Relaxed structures from a DFT study of N on O's site next to interstitial Cu in SiO2 (P3221)

They can include metastable forms, forms that only their symmetry keeps from distorting, and reference structures, such as a clean host or a free molecule. Many lattices were held, and may come from another functional. Learned potentials proposed many of the starting structures, and made any amorphous part.

A supercell with the defect (1 Cu, 1 N, 95 O and 48 Si atoms, charge +1, net moment 1 μB), relaxed in HSE06:
145
Lattice="-12.2981 4.2602 0 -2.4596 -12.7805 0 7.3788 4.2602 10.8321" pbc="T T T"
Si -6.091 -10.528 0.017
Si -3.639 -6.24 0.026
Si -6.075 -1.999 0.009
Si -1.157 -1.978 0.003
Si -8.502 2.29 0.017
Si -8.517 -6.322 0.062
O -4.628 -10.268 0.641
O -12.025 -6.005 0.636
O -2.148 -6.018 0.582
O -11.992 2.516 0.628
O -7.07 -6.164 0.732
O -4.618 -1.771 0.652
O -9.534 -1.748 0.659
O -7.053 2.52 0.677
O -2.193 -11.026 1.105
O -12.003 -2.545 1.078
O -9.575 -6.825 1.165
O -4.582 -6.76 1.22
O -7.078 -2.517 1.163
O -2.153 -2.488 1.163
O -4.607 1.745 1.196
O -9.519 1.805 1.168
Si -1.145 -6.53 1.743
Si -3.628 -10.777 1.8
Si -11.026 -6.536 1.794
Si -8.53 -2.274 1.811
Si -3.611 -2.267 1.807
Si -10.99 2.004 1.783
Si -6.061 2 1.835
Si -6.036 -6.576 1.891
O -11.586 -7.907 2.42
O -1.693 -7.901 2.377
O -9.063 -3.65 2.45
O -4.122 -3.654 2.446
O -11.462 0.583 2.376
O -6.589 0.623 2.481
O -1.704 0.637 2.463
O -6.481 -7.955 2.596
O -1.053 -5.416 2.9
O -3.52 -9.671 2.966
O -10.929 -5.423 2.954
O -5.993 -5.41 3.004
O -8.445 -1.164 2.98
O -3.55 -1.156 2.978
O 1.318 -1.156 2.966
O -5.979 3.114 3
Si -0.111 -4.277 3.535
Si -2.584 -8.509 3.576
Si -10.002 -4.279 3.602
Si -5.035 -4.276 3.619
Si -7.531 -0.012 3.621
Si -2.612 -0.019 3.62
Si -10.054 4.264 3.586
Si -7.508 -8.551 3.686
O -1.024 -3.098 4.132
O -3.525 -7.384 4.238
O -10.953 -3.144 4.233
O 1.33 1.152 4.24
O -8.44 -7.39 4.29
O -5.954 -3.126 4.28
O -8.482 1.12 4.261
O -3.569 1.085 4.317
O -1.611 -9.101 4.717
O 0.787 -4.891 4.725
O -9.117 3.638 4.743
O -9.069 -4.89 4.769
O -4.094 -4.884 4.774
O -6.6 -0.626 4.801
O -1.676 -0.643 4.776
O -4.211 3.565 4.907
Si -1.14 -2.051 5.345
Si -8.532 -6.253 5.432
Si -3.598 -6.278 5.411
Si 1.289 -6.273 5.379
Si -6.096 -2.022 5.427
Si -8.608 2.264 5.38
Si 1.326 2.295 5.382
Si -3.645 2.183 5.483
O -9.54 -1.78 6.002
O 2.789 2.482 6.025
O -7.146 2.556 6.023
O -7.079 -5.986 6.076
O -2.151 -6.05 6.067
O 0.274 -1.802 6.066
O -4.678 -1.722 6.179
O -2.237 2.387 6.199
O -2.182 -2.671 6.411
O -4.626 -6.78 6.548
O 0.314 -6.742 6.572
O -7.102 -2.502 6.592
O 2.743 -2.499 6.58
O -4.725 1.644 6.631
O 0.315 1.855 6.551
O -7.066 6.022 6.599
Si -6.067 -6.522 7.212
Si -1.138 -6.518 7.228
Si -3.536 -2.368 7.205
Si -8.58 -2.272 7.191
Si 1.285 -2.262 7.232
Si 3.764 2.001 7.217
Si -6.186 2.126 7.2
Si -1.098 2.013 7.284
O -4.106 -3.739 7.817
O -4.146 4.872 7.838
O -1.626 -7.897 7.895
O 3.211 -7.889 7.87
O 0.806 -3.643 7.901
Cu -4.907 -0.161 7.871
O 3.246 0.62 7.868
O -6.645 0.682 7.892
O -1.432 0.615 7.997
O 3.769 -5.369 8.323
N -3.449 -1.135 8.344
O -5.979 -5.444 8.408
O -1.083 -5.388 8.377
O 1.359 -1.124 8.369
O 3.812 3.123 8.376
O -6.052 3.186 8.37
O -1.073 3.174 8.397
Si 2.281 -8.519 9.031
Si -5.037 -4.292 9.018
Si -0.151 -4.262 9.042
Si 2.293 0.014 9.021
Si -5.063 4.297 9.026
Si 4.654 -4.268 9.053
Si -2.425 -0.03 9.09
Si -0.119 4.29 9.053
O -5.971 -3.123 9.623
O -3.438 1.14 9.629
O 1.352 -7.379 9.682
O -1.088 -3.11 9.668
O 3.768 -3.118 9.694
O 1.369 1.162 9.661
O -5.996 5.421 9.677
O -1.049 5.44 9.684
O -6.589 -0.651 10.086
O -4.132 3.614 10.144
O 0.758 -4.886 10.219
O -4.099 -4.849 10.202
O 3.204 -0.622 10.195
O 0.787 3.653 10.224
O 5.689 3.652 10.185
O -1.582 -0.623 10.319
Si -6.079 -2.029 10.802
Si -3.583 2.254 10.805
